Relaxed structures from a DFT study of interstitial O near the interface of amorphous Al2O3 on bixbyite In2O3(001)

They can include metastable forms and reference structures, such as a clean host or a free molecule. Learned potentials proposed many of the starting structures, and made any amorphous part.

A periodic cell (Al88In96O277), relaxed in HSE06:
461
Lattice="10.1571 10.1571 0 -10.1571 10.1571 0 0 0 26.5713" pbc="T T T"
O -3.72 3.971 0.19
O -3.695 14.178 0.163
O 1.943 4.49 0.261
O 1.971 14.71 0.274
O 3.87 9.486 0.363
O -6.573 9.43 0.591
In 2.673 7.781 0.954
In 2.542 17.712 0.983
In -2.283 2.679 1.125
In 0.078 4.955 1.077
In -2.582 7.783 1.129
In 0.205 9.842 1.082
In -2.252 12.881 1.13
In 0.078 15.1 1.075
In 0.233 20.002 1.071
In 2.709 2.777 1.237
In 7.614 7.759 1.152
In -4.776 10.811 1.243
In 2.717 12.955 1.238
In -4.796 5.415 1.286
In 5.349 5.442 1.27
In 5.289 10.728 1.256
O -0.838 1.24 2.102
O 1.19 6.428 2.14
O -3.863 9.124 2.146
O 6.311 9.089 2.136
O -0.827 11.407 2.118
O -5.965 14.198 2.236
O 1.142 16.556 2.187
O 4.002 6.794 2.332
O 4.196 14.182 2.258
O -6.175 6.745 2.35
O -8.461 9.138 2.426
O 1.708 9.167 2.418
O -1.419 4.136 2.482
O -3.368 6.364 2.53
O -1.096 8.668 2.469
O -6.451 11.485 2.536
O -1.4 14.304 2.491
O -3.362 16.499 2.531
O -1.084 18.823 2.477
O 3.663 11.493 2.556
O 6.502 11.878 2.638
O 1.378 3.622 2.684
O -3.616 11.928 2.651
O 1.379 13.778 2.683
In 2.648 5.241 3.314
In -2.321 10.284 3.342
In 7.828 10.278 3.331
In 2.652 15.368 3.362
In 0.474 7.758 3.647
In -0.176 2.673 3.685
In -4.642 7.771 3.669
In 5.521 7.765 3.673
In -0.17 12.829 3.699
In 0.463 17.93 3.681
In -5.24 12.845 3.771
In 4.92 12.823 3.776
In -7.481 10.301 3.975
In 2.662 10.31 3.997
In -2.365 5.23 4.06
In -2.366 15.385 4.07
O 1.358 1.69 4.826
O -1.052 6.809 4.804
O -6.153 8.722 4.76
O 4.005 8.725 4.76
O 1.354 11.857 4.848
O -3.714 13.844 4.836
O 6.443 13.839 4.828
O -1.055 16.965 4.819
O 3.658 4.137 4.91
O 1.727 6.358 4.876
O -3.367 9.191 4.859
O 6.79 9.189 4.859
O -1.406 11.432 4.88
O 8.751 11.43 4.868
O 3.662 14.281 4.933
O 1.724 16.512 4.891
O -3.839 6.439 5.234
O 6.318 6.44 5.239
O -8.897 9.111 5.218
O 1.25 9.109 5.207
O -0.951 4.035 5.256
O -6.056 11.49 5.271
O 4.099 11.486 5.286
O -0.951 14.192 5.262
In 0.16 0.497 6.224
In -2.377 2.697 6.23
In 2.687 2.701 6.224
In 0.157 5.586 6.222
In -7.484 7.776 6.224
In -2.404 7.779 6.213
In 2.67 7.776 6.215
In 7.75 7.781 6.22
In -4.929 9.969 6.212
In 5.229 9.964 6.215
In 0.157 10.65 6.232
In -2.379 12.855 6.238
In 2.691 12.853 6.247
In -4.939 15.059 6.246
In 5.225 15.058 6.249
In 0.155 15.741 6.237
O 1.271 4.049 7.202
O -6.061 6.438 7.201
O 4.094 6.439 7.199
O -0.976 9.12 7.177
O -3.816 11.52 7.182
O 6.344 11.519 7.181
O 1.271 14.204 7.213
O -0.975 19.28 7.176
O -6.513 9.206 7.545
O 3.64 9.203 7.545
O -1.036 1.728 7.636
O -3.357 4.123 7.558
O -1.425 6.362 7.552
O 1.334 6.816 7.643
O -3.75 8.755 7.623
O 6.407 8.755 7.627
O -8.439 11.442 7.583
O 1.716 11.436 7.593
O -1.038 11.884 7.644
O -3.36 14.283 7.561
O -1.426 16.521 7.559
O -6.131 13.822 7.672
O 4.029 13.824 7.683
O 1.335 16.972 7.651
In 2.681 5.244 8.433
In -2.404 10.325 8.404
In 7.756 10.328 8.402
In 2.683 15.401 8.441
In 0.499 2.707 8.762
In -5.295 7.797 8.754
In -0.208 7.785 8.76
In 4.859 7.795 8.753
In -4.585 12.864 8.778
In 0.497 12.861 8.771
In 5.575 12.862 8.779
In -0.208 17.945 8.764
In -2.388 5.249 9.092
In -7.48 10.325 9.107
In 2.678 10.321 9.112
In -2.389 15.406 9.097
O -3.744 6.826 9.832
O 6.412 6.827 9.834
O -1.042 3.667 9.867
O 1.326 8.76 9.888
O -1.434 9.214 9.928
O 8.724 9.215 9.927
O -3.366 11.447 9.937
O 6.793 11.447 9.937
O -6.141 11.891 9.93
O 4.017 11.889 9.932
O -1.042 13.825 9.871
O 1.328 18.92 9.888
O 1.708 4.13 9.977
O 3.631 6.389 9.96
O 1.709 14.287 9.984
O 3.633 16.548 9.962
O -3.788 4.07 10.3
O -0.966 6.437 10.325
O -6.073 9.157 10.314
O 4.084 9.155 10.316
O -3.79 14.227 10.301
O -0.966 16.595 10.329
O 1.252 1.367 10.351
O 1.254 11.522 10.357
In -2.376 2.718 11.28
In 2.679 2.688 11.343
In 0.137 4.883 11.299
In -4.91 5.611 11.278
In 5.245 5.611 11.278
In -7.476 7.826 11.302
In -2.434 7.797 11.272
In 2.68 7.824 11.301
In 7.722 7.798 11.273
In 0.117 10.002 11.301
In -4.964 10.695 11.324
In 5.194 10.694 11.325
In 2.68 12.844 11.347
In -2.378 12.875 11.281
In 0.138 15.041 11.303
In 0.118 20.161 11.3
O -3.867 9.145 12.221
O 6.289 9.145 12.222
O -6.026 14.201 12.164
O 4.133 14.201 12.166
O 1.233 6.432 12.345
O 1.234 16.59 12.348
O -0.986 1.376 12.373
O -0.986 11.531 12.373
O -1.407 4.126 12.631
O -3.36 6.373 12.596
O -1.064 8.776 12.626
O -3.741 11.974 12.631
O 6.416 11.974 12.631
O -1.406 14.282 12.633
O -3.36 16.53 12.596
O -1.065 18.935 12.626
O 1.351 3.654 12.741
O -6.13 6.878 12.68
O 4.026 6.877 12.679
O -8.48 9.195 12.655
O 1.677 9.193 12.657
O 1.353 13.811 12.746
O -6.538 11.468 12.839
O 3.62 11.468 12.842
In 2.732 5.274 13.38
In -2.485 10.29 13.427
In 7.672 10.291 13.427
In 2.735 15.432 13.383
In 0.388 7.752 13.787
In 0.386 17.912 13.786
In -0.167 2.732 13.91
In -4.639 7.748 13.923
In 5.517 7.748 13.923
In -5.242 12.891 13.855
In -0.167 12.887 13.911
In 4.917 12.891 13.857
In -2.289 5.314 14.143
In -2.289 15.47 14.143
In -7.595 10.219 14.278
In 2.562 10.218 14.279
O 3.812 4.244 14.805
O 3.816 14.401 14.809
O -1.244 6.987 14.852
O -3.173 8.956 14.871
O 6.984 8.956 14.871
O -1.243 17.143 14.851
O -5.989 9.052 14.976
O 4.168 9.051 14.978
O 1.054 1.406 15.068
O -3.444 3.572 15.084
O 1.055 11.562 15.071
O -3.445 13.73 15.082
O -4.044 6.145 15.242
O 6.114 6.146 15.242
O 2.138 6.278 15.246
O -1.485 11.282 15.196
O 8.672 11.282 15.197
O -4.361 11.405 15.205
O 5.796 11.404 15.206
O -0.82 4.163 15.321
O -0.819 14.318 15.323
O 2.145 16.434 15.251
O 1.101 8.897 15.431
O 1.101 19.055 15.429
Al -2.908 12.16 15.784
Al 7.248 12.159 15.787
Al -2.158 8.068 15.943
Al 7.998 8.067 15.941
Al -0.02 0.17 16.083
Al -5.38 10.292 16.082
Al -0.019 10.327 16.086
Al 4.777 10.292 16.084
O -6.823 11.311 16.244
O 3.335 11.31 16.247
Al -4.131 14.899 16.25
Al -4.131 4.742 16.251
Al 3.047 4.924 16.277
Al 3.051 15.08 16.282
O 1.593 3.861 16.408
O 1.596 14.017 16.412
Al 1.913 2.083 16.715
Al 0.046 4.767 16.712
Al 1.661 7.289 16.664
Al 1.915 12.24 16.718
Al 0.049 14.922 16.713
Al 1.664 17.443 16.667
O -1.02 9.058 16.914
O -1.019 19.214 16.912
O -5.531 14.256 17.114
O 4.628 14.254 17.119
O 0.099 6.497 17.187
O 0.102 16.653 17.186
O -2.701 4.877 17.393
O -3.092 7.603 17.357
O 7.064 7.604 17.356
O -2.699 15.034 17.39
O 0.636 1.068 17.521
O 0.637 11.226 17.525
O 2.841 6.114 17.634
O -4.586 9.894 17.579
O 5.57 9.896 17.583
O -2.857 12.218 17.552
O 7.297 12.218 17.555
O 2.844 16.27 17.641
O 1.458 8.489 18.022
O 1.458 18.646 18.021
O -0.4 3.932 18.307
O -0.396 14.089 18.31
Al -2.165 3.473 18.41
Al -2.566 6.321 18.402
Al -0.298 8.139 18.356
Al -2.162 13.63 18.408
Al -2.566 16.478 18.398
Al -0.298 18.295 18.354
O 2.449 2.773 18.456
O 2.452 12.931 18.462
Al -4.303 8.297 18.574
Al 5.853 8.296 18.575
Al -5.99 13.36 18.552
Al 4.169 13.362 18.56
Al -3.651 10.972 18.712
Al 6.504 10.973 18.717
O -6.016 7.993 18.973
O 4.141 7.989 18.969
Al 1.094 3.587 19.341
Al -7.561 8.709 19.348
Al 2.6 8.71 19.346
Al -9.399 10.861 19.262
Al 0.761 10.862 19.267
Al 1.097 13.745 19.346
Al 3.349 6.214 19.391
O -3.948 6.595 19.399
O 6.213 6.596 19.399
O -1.257 6.958 19.449
O -5.152 11.97 19.365
O 5.007 11.973 19.381
Al 3.365 16.381 19.395
O -1.255 17.111 19.445
O -3.338 9.41 19.592
O 6.815 9.41 19.595
O -0.417 9.54 19.6
O -0.42 19.696 19.6
O -3.224 3.909 19.722
O 4.287 4.566 19.651
O -3.222 14.068 19.718
O 4.289 14.726 19.656
O -7.701 10.417 19.757
O 2.458 10.418 19.763
O -2.44 11.604 20.035
O 7.712 11.605 20.041
O 0.297 2.191 20.154
O 1.879 4.884 20.234
O 0.304 12.351 20.162
O 2.118 7.327 20.306
O 1.883 15.028 20.259
O 2.113 17.478 20.302
Al -4.212 5.317 20.596
Al -4.215 15.474 20.592
Al -1.919 9.839 20.651
Al 8.235 9.836 20.652
Al -6.224 11.179 20.765
Al 3.932 11.177 20.777
Al -3.66 12.73 20.91
Al 6.487 12.73 20.919
O -5.873 6.267 21.212
O 4.29 6.262 21.21
Al -1.59 16.942 21.249
Al -1.589 6.791 21.256
Al 3.692 4.243 21.408
Al 3.689 14.408 21.414
Al -0.898 2.27 21.55
O -7.063 12.64 21.492
O 3.103 12.641 21.512
Al 1.67 6.164 21.635
Al -0.887 12.426 21.56
Al 1.669 16.322 21.64
O -2.846 5.682 21.732
O -4.618 11.392 21.718
O 5.534 11.391 21.739
O -2.848 15.837 21.732
O -2.26 8.381 21.798
O 7.899 8.373 21.794
O -6.42 9.507 21.775
O 3.744 9.503 21.779
O -4.706 14.106 21.783
O 5.449 14.111 21.788
O -0.098 6.125 21.997
O -0.97 10.696 22.009
O 9.165 10.698 22.011
O -0.102 16.276 21.995
O -2.4 2.952 22.109
O -2.392 13.111 22.102
Al -6.169 7.727 22.195
Al 3.99 7.72 22.189
O 0.147 3.397 22.481
O 0.154 13.546 22.507
O 2.492 4.676 22.672
O 2.5 14.835 22.695
Al 1.824 2.863 22.803
Al 1.835 13.023 22.816
O 2.408 7.351 22.866
O -8.684 11.139 22.933
O 2.403 17.513 22.866
O 1.509 11.137 22.951
Al -3.211 4.25 23.085
Al -3.213 14.405 23.08
Al -7.236 10.181 23.188
Al 2.952 10.16 23.211
Al -3.221 8.327 23.341
Al 6.944 8.306 23.337
Al -0.006 0.095 23.401
Al -0.18 4.959 23.394
Al 0.021 10.243 23.395
Al -0.192 15.118 23.397
O -4.929 7.738 23.478
O 5.226 7.74 23.482
Al -4.442 11.378 23.463
Al 5.741 11.359 23.483
O 0.124 8.586 23.961
O 6.91 10.032 23.983
O -3.268 10.057 23.977
O 0.127 18.752 23.964
O 4.124 11.08 24.135
O -6.097 11.19 24.054
O -1.71 4.706 24.16
O -4.018 5.402 24.182
O -3.985 12.905 24.168
O 6.169 12.899 24.177
O -1.72 14.853 24.163
O -4.03 15.552 24.177
O -2.207 7.428 24.443
O -2.203 17.558 24.437
Al 1.766 7.708 24.543
Al 1.773 17.885 24.543
O 1.636 3.17 24.582
O 0.875 5.881 24.556
O 1.668 13.315 24.602
O 0.866 16.032 24.554
O -7.62 9.369 24.656
O 2.508 9.357 24.662
O -0.663 1.064 24.789
O -0.649 11.223 24.769
Al -5.312 6.369 24.907
Al 4.832 6.363 24.898
Al 2.333 15.029 25.14
Al 2.323 4.865 25.155
Al -2.644 5.847 25.238
O 4.105 4.593 25.3
O 4.115 14.753 25.299
Al -2.662 15.982 25.251
Al -0.701 7.812 25.406
Al -2.222 10.539 25.363
Al 7.933 10.51 25.384
Al -0.703 17.943 25.392
O 3.143 6.823 25.468
O 3.141 16.976 25.463
Al 0.48 2.26 25.583
Al 0.484 12.408 25.569
Al -4.876 13.449 25.578
Al 5.266 13.433 25.586
Al -6.827 10.633 25.713
Al 3.234 10.636 25.758
O -5.417 9.487 26.214
O -4.114 6.7 26.31
O 6.027 6.731 26.294
O 0.883 8.097 26.336
O -1.544 9.181 26.316
O 8.631 9.156 26.321
O 0.875 18.216 26.318
O -5.917 12.17 26.448
O 4.215 12.169 26.441
O -1.36 6.372 26.539
O -8.545 11.347 26.531
O 1.598 11.339 26.537
O 6.95 11.312 26.536
O -3.133 11.401 26.523
O -1.366 16.507 26.542
O -0.574 3.224 26.565
O -0.542 13.387 26.559

A periodic cell (Al88In96O277, charge -1, net moment 1 μB), relaxed in HSE06:
461
Lattice="10.1571 10.1571 0 -10.1571 10.1571 0 0 0 26.5713" pbc="T T T"
O 1.572 11.272 0.039
O -0.601 13.348 0.007
O -3.618 3.986 0.174
O -3.717 14.134 0.159
O 1.939 14.631 0.2
O 1.986 4.574 0.339
O -6.307 9.46 0.284
O 3.868 9.462 0.369
In -7.486 7.752 0.907
In 2.661 7.768 0.973
In -2.243 2.646 1.108
In 0.072 4.92 1.077
In -2.57 7.731 1.149
In 0.192 9.806 1.097
In -2.314 12.828 1.13
In 0.099 15.082 1.052
In 0.219 19.979 1.057
In 2.693 2.757 1.182
In -4.849 5.394 1.198
In 7.593 7.737 1.166
In -4.907 10.705 1.209
In 2.715 12.951 1.217
In 5.328 5.407 1.262
In 5.294 10.709 1.25
O -0.835 1.21 2.111
O -3.876 9.078 2.125
O 6.298 9.072 2.149
O -0.868 11.376 2.113
O 1.181 16.552 2.148
O 1.155 6.41 2.169
O -5.981 14.169 2.228
O 4.192 14.179 2.246
O -6.17 6.772 2.295
O 3.985 6.77 2.338
O -8.445 9.148 2.41
O 1.701 9.144 2.442
O -1.407 4.104 2.483
O -3.398 6.306 2.511
O -1.108 8.643 2.488
O -6.513 11.475 2.525
O -1.423 14.273 2.483
O -3.386 16.474 2.531
O -1.094 18.801 2.489
O 3.661 11.485 2.554
O -3.689 11.864 2.62
O 6.505 11.863 2.629
O 1.375 3.577 2.673
O 1.369 13.767 2.669
In 2.624 5.211 3.297
In -2.362 10.268 3.321
In 7.824 10.259 3.333
In 2.643 15.385 3.306
In -4.657 7.735 3.645
In 0.479 17.896 3.638
In -0.179 2.652 3.686
In 0.465 7.743 3.664
In 5.505 7.742 3.674
In -5.261 12.818 3.746
In -0.188 12.816 3.671
In 4.913 12.818 3.758
In -2.379 5.206 4.042
In -7.503 10.294 3.978
In 2.658 10.304 3.993
In -2.369 15.364 4.057
O 1.345 1.681 4.845
O -1.066 6.787 4.808
O -6.159 8.705 4.75
O 3.999 8.714 4.764
O -3.382 9.17 4.849
O 1.339 11.849 4.838
O -3.728 13.822 4.822
O 6.435 13.82 4.828
O -1.055 16.949 4.808
O 3.647 4.121 4.905
O 1.723 6.337 4.887
O 6.783 9.174 4.863
O -1.425 11.417 4.868
O 8.742 11.414 4.874
O 3.65 14.282 4.911
O 1.727 16.499 4.88
O -3.849 6.423 5.227
O 6.316 6.424 5.239
O -8.911 9.094 5.205
O 1.247 9.1 5.22
O -0.961 4.021 5.256
O -6.067 11.474 5.265
O 4.092 11.481 5.284
O -0.957 14.177 5.26
In 0.153 0.481 6.223
In -2.383 2.685 6.228
In 2.683 2.692 6.223
In 0.149 5.572 6.221
In -7.49 7.766 6.21
In -2.415 7.766 6.202
In 2.665 7.764 6.214
In 7.751 7.767 6.21
In -4.935 9.953 6.196
In 5.224 9.956 6.209
In 0.144 10.647 6.22
In -2.389 12.842 6.222
In 2.68 12.855 6.225
In -4.947 15.042 6.231
In 5.212 15.046 6.234
In 0.154 15.733 6.219
O 1.266 4.04 7.207
O -6.064 6.43 7.201
O 4.093 6.428 7.199
O -0.987 9.114 7.172
O -3.825 11.508 7.178
O 6.338 11.509 7.183
O 1.266 14.201 7.212
O -0.979 19.268 7.18
O -6.519 9.196 7.541
O 3.638 9.194 7.547
O -1.041 1.718 7.64
O -3.364 4.117 7.557
O -1.43 6.359 7.554
O 1.329 6.807 7.649
O -3.755 8.745 7.617
O 6.407 8.745 7.625
O -8.443 11.432 7.588
O 1.71 11.436 7.587
O -1.045 11.881 7.64
O -3.363 14.274 7.557
O -1.426 16.513 7.558
O 1.332 16.966 7.646
O -6.135 13.814 7.671
O 4.021 13.816 7.675
In 2.681 5.239 8.432
In -2.411 10.32 8.395
In 7.751 10.317 8.402
In 2.681 15.398 8.435
In -5.3 7.792 8.748
In 4.859 7.789 8.75
In 0.496 2.699 8.761
In -0.212 7.786 8.755
In -4.582 12.861 8.773
In 0.494 12.859 8.764
In 5.571 12.86 8.773
In -0.207 17.938 8.761
In -2.394 5.248 9.089
In -7.477 10.321 9.105
In 2.677 10.324 9.105
In -2.39 15.403 9.091
O -3.746 6.829 9.836
O 6.415 6.827 9.839
O -1.043 3.668 9.864
O 1.324 8.764 9.887
O -1.434 9.217 9.925
O 8.725 9.211 9.933
O 6.792 11.446 9.935
O -3.361 11.45 9.934
O -6.139 11.893 9.93
O 4.016 11.892 9.936
O -1.037 13.828 9.877
O 1.329 18.915 9.89
O 1.707 4.129 9.979
O 3.632 6.39 9.962
O 1.708 14.289 9.987
O 3.632 16.546 9.965
O -3.792 4.071 10.301
O -0.969 6.439 10.325
O -6.07 9.158 10.314
O 4.085 9.159 10.315
O -3.786 14.23 10.302
O -0.963 16.591 10.332
O 1.255 1.364 10.354
O 1.255 11.527 10.356
In -2.376 2.719 11.275
In 2.679 2.691 11.342
In 0.136 4.887 11.296
In -4.909 5.616 11.281
In 5.252 5.618 11.281
In -7.472 7.828 11.305
In -2.432 7.804 11.272
In 2.682 7.831 11.299
In 7.731 7.793 11.281
In 0.118 10.008 11.298
In -4.959 10.702 11.321
In 5.196 10.695 11.322
In -2.368 12.882 11.282
In 2.68 12.851 11.349
In 0.146 15.047 11.312
In 0.122 20.155 11.302
O 6.294 9.146 12.219
O -3.861 9.158 12.223
O -6.026 14.213 12.163
O 4.133 14.209 12.177
O 1.234 6.441 12.341
O -0.982 1.376 12.367
O -0.977 11.543 12.379
O 1.241 16.595 12.363
O -1.407 4.129 12.628
O -3.357 6.382 12.599
O -1.061 8.785 12.624
O -3.737 11.991 12.622
O 6.418 11.973 12.625
O -3.354 16.531 12.61
O -1.053 18.929 12.637
O 1.351 3.661 12.74
O -6.123 6.887 12.686
O 4.029 6.886 12.682
O -8.471 9.201 12.658
O 1.683 9.206 12.658
O -1.392 14.29 12.655
O -6.532 11.484 12.839
O 3.616 11.481 12.849
O 1.367 13.821 12.762
In 2.727 5.285 13.381
In -2.48 10.309 13.428
In 7.68 10.293 13.42
In 2.745 15.443 13.405
In 0.398 7.768 13.787
In -5.233 12.921 13.845
In 0.407 17.916 13.814
In -0.169 2.739 13.911
In -4.63 7.756 13.928
In 5.513 7.759 13.931
In -0.157 12.905 13.932
In 4.922 12.901 13.851
In -2.284 5.321 14.145
In -2.27 15.484 14.166
In -7.591 10.237 14.276
In 2.552 10.24 14.289
O 3.808 4.258 14.805
O -1.23 6.995 14.847
O 3.883 14.455 14.829
O -3.159 8.965 14.866
O 6.986 8.964 14.863
O -1.228 17.151 14.88
O -5.968 9.087 14.973
O 4.159 9.074 14.981
O 1.059 1.423 15.071
O -3.446 3.571 15.061
O 1.063 11.594 15.099
O -3.422 13.769 15.091
O 2.134 6.299 15.246
O -1.475 11.301 15.199
O 8.674 11.294 15.187
O 5.785 11.409 15.2
O -4.336 11.451 15.179
O -0.822 4.173 15.316
O -4.025 6.153 15.252
O 6.12 6.17 15.262
O 2.153 16.456 15.261
O 1.093 8.926 15.43
O -0.782 14.333 15.369
O 1.129 19.084 15.433
Al -2.886 12.197 15.79
Al 7.242 12.162 15.774
Al -2.14 8.077 15.933
Al 7.996 8.085 15.943
Al -0.006 0.19 16.09
Al -5.36 10.347 16.054
Al -0.012 10.348 16.103
Al 4.761 10.314 16.094
Al -4.146 4.726 16.235
O -6.808 11.348 16.241
Al 3.044 4.934 16.279
O 3.329 11.336 16.284
Al -4.11 14.926 16.275
Al 3.104 15.123 16.303
O 1.583 3.878 16.402
O 1.653 14.058 16.445
Al 1.916 2.105 16.725
Al 0.026 4.766 16.725
Al 1.649 7.284 16.68
Al 1.738 17.481 16.699
Al 1.919 12.273 16.77
Al 0.101 14.943 16.757
O -1.022 9.073 16.917
O -1.008 19.225 16.894
O -5.519 14.274 17.119
O 0.084 6.499 17.199
O 4.638 14.25 17.159
O 0.188 16.671 17.225
O -3.084 7.618 17.346
O -2.702 4.858 17.37
O 7.07 7.632 17.364
O -2.665 15.066 17.406
O 0.637 1.095 17.531
O -4.487 9.982 17.51
O 7.275 12.224 17.534
O 2.828 6.114 17.637
O 5.558 9.902 17.582
O 0.634 11.244 17.551
O -2.815 12.272 17.554
O 3.044 16.388 17.605
O 1.433 8.484 18.028
O 1.47 18.712 18.025
O -0.412 3.923 18.311
Al -0.284 18.338 18.347
Al -2.18 3.454 18.424
Al -2.67 6.291 18.389
Al -0.335 8.13 18.359
Al -2.119 13.668 18.434
O -0.346 14.131 18.381
Al -2.554 16.513 18.409
O 2.448 2.804 18.451
Al -4.264 8.421 18.477
O 2.425 12.972 18.527
Al 5.845 8.312 18.583
Al -5.986 13.367 18.556
Al 4.147 13.399 18.616
Al -3.615 11.03 18.713
Al 6.479 10.991 18.71
O -5.957 8.221 18.922
O 4.132 7.983 18.955
O -4.185 6.508 19.229
Al -6.348 6.427 19.313
Al 2.594 8.707 19.336
Al -9.404 10.886 19.286
Al 0.754 10.856 19.292
Al 1.087 3.599 19.35
Al 3.324 6.203 19.399
O 6.226 6.619 19.407
O -1.368 6.954 19.436
Al -7.551 8.773 19.36
O -5.142 11.978 19.351
O 4.985 11.984 19.382
O -1.242 17.149 19.446
Al 1.11 13.743 19.494
O -3.309 9.431 19.565
O 6.792 9.434 19.605
O -0.425 9.527 19.62
O -0.453 19.738 19.571
O -3.263 3.945 19.704
O 4.292 4.569 19.658
O -3.204 14.093 19.728
O 4.198 14.755 19.724
O 2.456 10.408 19.759
O -7.693 10.477 19.764
O -2.438 11.619 20.032
O 7.682 11.646 19.985
O 2.246 17.389 20.12
O 0.301 2.216 20.188
O 1.866 4.915 20.212
O 0.29 12.325 20.213
O 2.114 7.338 20.31
Al -4.24 5.316 20.626
Al -4.209 15.492 20.593
Al -1.925 9.866 20.667
Al 8.219 9.892 20.653
O 1.821 14.875 20.654
Al -6.176 11.189 20.785
Al 3.941 11.163 20.782
Al 6.493 12.743 20.912
Al -3.608 12.752 20.933
O 4.296 6.269 21.203
O -5.724 6.381 21.195
Al -1.631 16.995 21.248
Al -1.591 6.813 21.258
Al 3.725 4.242 21.421
O 3.091 12.58 21.517
O -7.036 12.658 21.52
Al 3.63 14.365 21.505
Al 1.573 16.484 21.455
Al -0.845 2.308 21.634
Al 1.668 6.175 21.637
O -2.861 5.721 21.699
O -6.3 9.503 21.738
O -4.574 11.422 21.721
O 5.553 11.391 21.734
Al -0.814 12.44 21.656
O -2.864 15.875 21.743
O -2.27 8.397 21.801
O 7.873 8.412 21.806
O 3.764 9.491 21.777
O -4.674 14.12 21.788
O 5.447 14.107 21.787
O -0.102 6.164 22.003
O -0.992 10.705 22.047
O 9.124 10.743 22.016
O -0.134 16.328 21.967
O -2.383 2.991 22.082
O -8.879 9.341 22.054
O -2.329 13.16 22.103
Al 3.991 7.713 22.191
Al -6.115 7.75 22.224
O 0.169 3.487 22.498
O 0.241 13.546 22.594
O 2.519 4.721 22.654
O 2.421 17.392 22.777
Al 1.85 2.952 22.864
O 2.399 7.376 22.863
O 1.492 11.074 22.94
Al 1.919 12.94 22.935
Al -7.424 10.1 23.046
Al -3.235 4.232 23.091
Al -3.207 14.413 23.083
O 2.839 14.572 23.098
Al 2.942 10.12 23.209
O -8.706 11.368 23.153
Al -10.074 10.104 23.279
Al -0.198 5.007 23.42
Al -3.212 8.302 23.357
Al 6.922 8.311 23.354
Al 0.003 10.22 23.424
Al -0.183 15.139 23.376
O -4.92 7.739 23.541
O 5.209 7.718 23.496
Al -4.496 11.317 23.474
Al 5.718 11.35 23.481
O 0.117 8.57 23.981
O -3.28 10.02 23.992
O 6.864 10.023 23.993
O -6.135 11.018 24.025
O 0.062 18.622 24.031
O 4.097 11.075 24.124
O -1.714 14.88 24.147
O -1.73 4.694 24.158
O -4.045 5.384 24.177
O -4.022 12.863 24.151
O 6.159 12.892 24.17
O -4.038 15.525 24.192
O -2.19 7.379 24.433
Al 1.754 7.712 24.545
O 0.928 15.955 24.509
O -2.262 17.57 24.484
Al 1.735 17.778 24.485
O 1.616 3.303 24.639
O 0.841 5.941 24.584
O -7.706 9.284 24.566
O -0.666 0.978 24.739
O 2.506 9.345 24.68
O 1.701 13.125 24.707
O -0.675 11.179 24.809
Al 4.828 6.347 24.902
Al -5.308 6.376 24.918
Al 2.419 14.894 25.039
Al 2.318 4.935 25.227
O 4.1 4.596 25.323
Al -2.665 5.811 25.256
Al -2.67 15.979 25.253
Al -0.693 7.755 25.415
Al -2.248 10.481 25.387
Al 7.939 10.492 25.358
O 3.153 16.969 25.404
Al 0.47 2.202 25.473
O 3.126 6.805 25.457
Al -0.737 17.941 25.456
Al -6.956 10.57 25.633
Al 0.452 12.347 25.645
Al -4.901 13.423 25.564
Al 5.331 13.398 25.635
O 4.208 14.771 25.569
Al 3.221 10.623 25.77
O -4.095 6.734 26.297
O 6.008 6.707 26.31
O -1.554 9.123 26.326
O 0.882 8.082 26.36
O 8.589 9.149 26.36
O -5.947 12.141 26.383
O 4.235 12.134 26.448
O 0.863 18.215 26.382
O -0.524 3.164 26.547
O -1.358 6.328 26.547
O -8.556 11.312 26.464
O -3.216 11.297 26.54
O 6.948 11.318 26.507
O -1.375 16.487 26.549
